Relaxed surfaces of YNiGe2 (Cmcm)

Miller indices refer to the conventional cell with roughly a = 4.1 Å, b = 16.7 Å, c = 4.1 Å. A slab's termination, or an adsorbate's site, needn't be the most stable one. Unless it was free, the lattice is the bulk crystal's, which may come from another functional.

A (010) slab (8 Ge, 4 Ni and 4 Y atoms), relaxed in RPBE:
16
Lattice="4.145 0 0 0 4.2315 0 0 0 30.7795" pbc="T T F"
Ge 0 1.058 7.722
Y 2.072 3.174 8.708
Ni 0 1.058 10.051
Ge 2.072 1.058 11.227
Ge 0 3.174 11.179
Ni 2.072 3.174 12.376
Y 0 1.058 13.608
Ge 2.072 3.174 14.69
Ge 2.072 1.058 16.09
Y 0 3.174 17.171
Ni 2.072 1.058 18.403
Ge 0 1.058 19.601
Ge 2.072 3.174 19.552
Ni 0 3.174 20.729
Y 2.072 1.058 22.071
Ge 0 3.174 23.057

A (010) slab with S added as an adsorbate (32 Ge, 16 Ni, 1 S and 16 Y atoms), relaxed in RPBE with the first 32 atoms held:
65
Lattice="0 8.463 0 -8.29 -4.2315 0 0 0 30.7795" pbc="T T F"
Ge -4.145 1.058 6.472
Ge 0 1.058 6.472
Ge -4.145 5.289 6.472
Ge 0 5.289 6.472
Y -6.217 -1.058 7.458
Y -2.072 -1.058 7.458
Y -6.217 3.174 7.458
Y -2.072 3.174 7.458
Ni -4.145 1.058 8.801
Ni 0 1.058 8.801
Ni -4.145 5.289 8.801
Ni 0 5.289 8.801
Ge -4.145 -1.058 9.929
Ge -4.145 3.174 9.929
Ge 0 3.174 9.929
Ge 0 7.405 9.929
Ge -6.217 -3.174 9.977
Ge -6.217 1.058 9.977
Ge -2.072 1.058 9.977
Ge -2.072 5.289 9.977
Ni -6.217 -1.058 11.126
Ni -2.072 -1.058 11.126
Ni -6.217 3.174 11.126
Ni -2.072 3.174 11.126
Y -4.145 1.058 12.358
Y 0 1.058 12.358
Y -4.145 5.289 12.358
Y 0 5.289 12.358
Ge -6.217 -1.058 13.44
Ge -2.072 -1.058 13.44
Ge -6.217 3.174 13.44
Ge -2.072 3.174 13.44
Ge -6.213 1.058 14.85
Ge -2.077 5.289 14.85
Ge -6.223 -3.174 14.856
Ge -2.067 1.058 14.856
Y -4.145 -1.058 15.936
Y -4.145 3.174 15.936
Y 0 3.182 15.943
Y 0 7.397 15.943
Ni -6.231 -3.174 17.167
Ni -6.239 1.058 17.159
Ni -2.059 1.058 17.167
Ni -2.051 5.289 17.159
Ge -6.241 -1.054 18.314
Ge -4.144 1.058 18.339
Ge -6.241 3.17 18.314
Ge -2.049 3.177 18.314
Ge -4.146 5.289 18.339
Ge -2.049 7.401 18.314
Ge 0 1.058 18.408
Ge 0 5.289 18.432
Ni -4.145 -1.058 19.448
Ni -4.145 3.174 19.448
Ni 0 3.154 19.558
Ni 0 7.424 19.558
Y -6.222 -3.174 20.835
Y -6.107 1.058 20.789
Y -2.068 1.058 20.835
Y -2.183 5.289 20.789
Ge -4.145 -1.058 21.79
Ge -4.145 3.174 21.79
Ge 0 3.288 21.881
Ge 0 7.29 21.881
S 0 1.058 22.817
